Relaxed structures: C2/m Ga2O3(100) on P42/mnm SnO2(101)

3 cells of Ga2O3(100) on 2 of SnO2(101), with [001] along [10-1]; the film is strained by +4.2% and −1.3% in the plane and −1.5% along its normal. The learned potential PET-MAD placed the film on the substrate, for up to three pairs of terminations. DFT then relaxed up to 6 Å on each side of the interface, with the rest of the substrate held and the rest of the film rigid, and the same atoms of each slab alone.

The strained slab of C2/m Ga2O3(100) alone (48 Ga and 72 O atoms), relaxed in r2SCAN+rVV10:
120
Lattice="0 5.7317 0 -9.5039 0 0 0 0 34.56" pbc="T T F"
O -6.788 0.142 6.532
O -3.62 0.142 6.532
O -0.452 0.142 6.532
O -6.788 2.603 6.551
O -3.621 2.603 6.551
O -0.452 2.603 6.551
Ga -8.372 1.37 6.779
Ga -5.204 1.37 6.779
Ga -2.036 1.37 6.778
Ga -6.788 4.243 7.415
Ga -3.62 4.243 7.415
Ga -0.452 4.243 7.415
O -8.372 4.258 8.416
O -5.204 4.257 8.416
O -2.036 4.257 8.416
O -8.372 1.351 8.658
O -5.204 1.351 8.658
O -2.036 1.351 8.658
Ga -6.788 1.38 9.605
Ga -3.62 1.38 9.605
Ga -0.452 1.38 9.605
O -6.788 2.988 10.447
O -3.62 2.988 10.447
O -0.452 2.988 10.447
Ga -8.372 4.137 10.355
Ga -5.204 4.137 10.356
Ga -2.036 4.137 10.355
O -6.788 5.521 10.536
O -3.62 5.521 10.536
O -0.452 5.521 10.536
O -8.372 4.364 12.329
O -5.204 4.364 12.329
O -2.036 4.364 12.329
O -8.372 1.196 12.436
O -5.204 1.196 12.436
O -2.036 1.196 12.436
Ga -6.788 0.029 12.486
Ga -3.62 0.029 12.486
Ga -0.453 0.029 12.486
Ga -8.372 2.794 13.326
Ga -5.204 2.794 13.326
Ga -2.036 2.794 13.326
O -6.788 2.835 14.306
O -3.62 2.835 14.306
O -0.452 2.835 14.306
O -6.788 5.613 14.403
O -3.62 5.613 14.403
O -0.453 5.613 14.403
Ga -8.372 5.653 15.383
Ga -5.205 5.653 15.383
Ga -2.037 5.653 15.383
Ga -6.788 2.687 16.223
Ga -3.62 2.687 16.223
Ga -0.452 2.687 16.223
O -8.372 1.52 16.273
O -5.204 1.52 16.273
O -2.036 1.52 16.273
O -8.372 4.083 16.379
O -5.204 4.083 16.379
O -2.036 4.083 16.379
O -6.788 2.925 18.182
O -3.62 2.925 18.182
O -0.452 2.925 18.182
Ga -8.372 4.322 18.338
Ga -5.205 4.322 18.338
Ga -2.037 4.322 18.338
O -6.788 5.489 18.289
O -3.62 5.489 18.289
O -0.452 5.489 18.289
Ga -6.788 1.355 19.179
Ga -3.62 1.355 19.179
Ga -0.452 1.355 19.179
O -8.372 1.396 20.158
O -5.204 1.396 20.158
O -2.036 1.396 20.158
O -8.372 4.174 20.255
O -5.205 4.174 20.255
O -2.037 4.174 20.255
Ga -6.788 4.215 21.235
Ga -3.62 4.215 21.235
Ga -0.453 4.215 21.235
O -6.788 0.081 22.126
O -3.62 0.081 22.126
O -0.452 0.081 22.126
Ga -8.372 1.248 22.075
Ga -5.204 1.248 22.075
Ga -2.036 1.248 22.075
O -6.788 2.644 22.232
O -3.62 2.644 22.232
O -0.452 2.644 22.232
O -8.372 1.486 24.024
O -5.204 1.486 24.024
O -2.036 1.486 24.024
O -8.374 4.02 24.106
O -5.206 4.02 24.106
O -2.038 4.02 24.106
Ga -6.79 2.871 24.214
Ga -3.622 2.871 24.214
Ga -0.454 2.871 24.214
Ga -8.372 5.627 24.95
Ga -5.204 5.627 24.95
Ga -2.036 5.627 24.95
O -6.788 5.655 25.898
O -3.62 5.655 25.898
O -0.452 5.655 25.898
O -6.787 2.75 26.152
O -3.619 2.75 26.152
O -0.451 2.75 26.152
Ga -8.371 2.765 27.157
Ga -5.203 2.765 27.157
Ga -2.035 2.765 27.157
Ga -6.789 5.639 27.78
Ga -3.621 5.639 27.78
Ga -0.453 5.639 27.78
O -8.374 1.132 28.036
O -5.206 1.132 28.036
O -2.038 1.132 28.036
O -8.37 4.407 28.017
O -5.202 4.407 28.017
O -2.034 4.407 28.017
